Relaxed structures from a DFT study of the reaction MoO2Br2* → MoOBr2* + O* on Mo(110) precovered with 10.7 H per nm²

They can include metastable forms and reference structures, such as a clean host or a free molecule. Learned potentials proposed many of the starting structures, and made any amorphous part.

A slab (H12Mo64), relaxed in rev-vdW-DF2 with the first 32 atoms held:
76
Lattice="10.9074 0 0 -3.6358 10.2836 0 0 0 25" pbc="T T F"
Mo 0 0 6
Mo 2.727 0 6
Mo 5.454 0 6
Mo 8.181 0 6
Mo -0.909 2.571 6
Mo 1.818 2.571 6
Mo 4.545 2.571 6
Mo 7.272 2.571 6
Mo -1.818 5.142 6
Mo 0.909 5.142 6
Mo 3.636 5.142 6
Mo 6.363 5.142 6
Mo -2.727 7.713 6
Mo 0 7.713 6
Mo 2.727 7.713 6
Mo 5.454 7.713 6
Mo 0.909 1.285 8.226
Mo 3.636 1.285 8.226
Mo 6.363 1.285 8.226
Mo 9.089 1.285 8.226
Mo 0 3.856 8.226
Mo 2.727 3.856 8.226
Mo 5.454 3.856 8.226
Mo 8.181 3.856 8.226
Mo -0.909 6.427 8.226
Mo 1.818 6.427 8.226
Mo 4.545 6.427 8.226
Mo 7.272 6.427 8.226
Mo -1.818 8.998 8.226
Mo 0.909 8.998 8.226
Mo 3.636 8.998 8.226
Mo 6.363 8.998 8.226
Mo -0.903 2.563 10.468
Mo 1.83 2.561 10.46
Mo 4.561 2.559 10.453
Mo 7.275 2.566 10.456
Mo -1.813 5.14 10.459
Mo 0.917 5.136 10.456
Mo 3.649 5.134 10.461
Mo 6.366 5.14 10.462
Mo -2.723 7.71 10.457
Mo 0.004 7.709 10.459
Mo 2.736 7.71 10.468
Mo 5.461 7.712 10.463
Mo -3.633 10.277 10.463
Mo -0.906 10.281 10.462
Mo 1.824 10.282 10.456
Mo 4.55 10.28 10.456
Mo 3.7 1.251 12.626
Mo 6.383 1.272 12.614
Mo 9.074 1.288 12.626
Mo 2.789 3.812 12.635
Mo 5.508 3.808 12.626
Mo 8.211 3.848 12.626
Mo 0.927 8.973 12.626
Mo 3.628 9.011 12.626
Mo 0.966 1.253 12.661
Mo 0.058 3.837 12.661
Mo -0.864 6.395 12.661
Mo 1.856 6.379 12.661
Mo 4.593 6.385 12.662
Mo 7.322 6.41 12.66
Mo -1.785 8.957 12.659
Mo 6.366 8.996 12.655
H 2.265 0.338 13.73
H 10.375 0.385 13.717
H 1.343 2.918 13.746
H 9.501 2.936 13.711
H 3.151 5.472 13.746
H 5.889 5.465 13.73
H 8.592 5.503 13.749
H -0.507 8.061 13.748
H 2.216 8.06 13.712
H 4.913 8.087 13.719
H 7.647 8.089 13.75
H 0.399 5.502 13.773
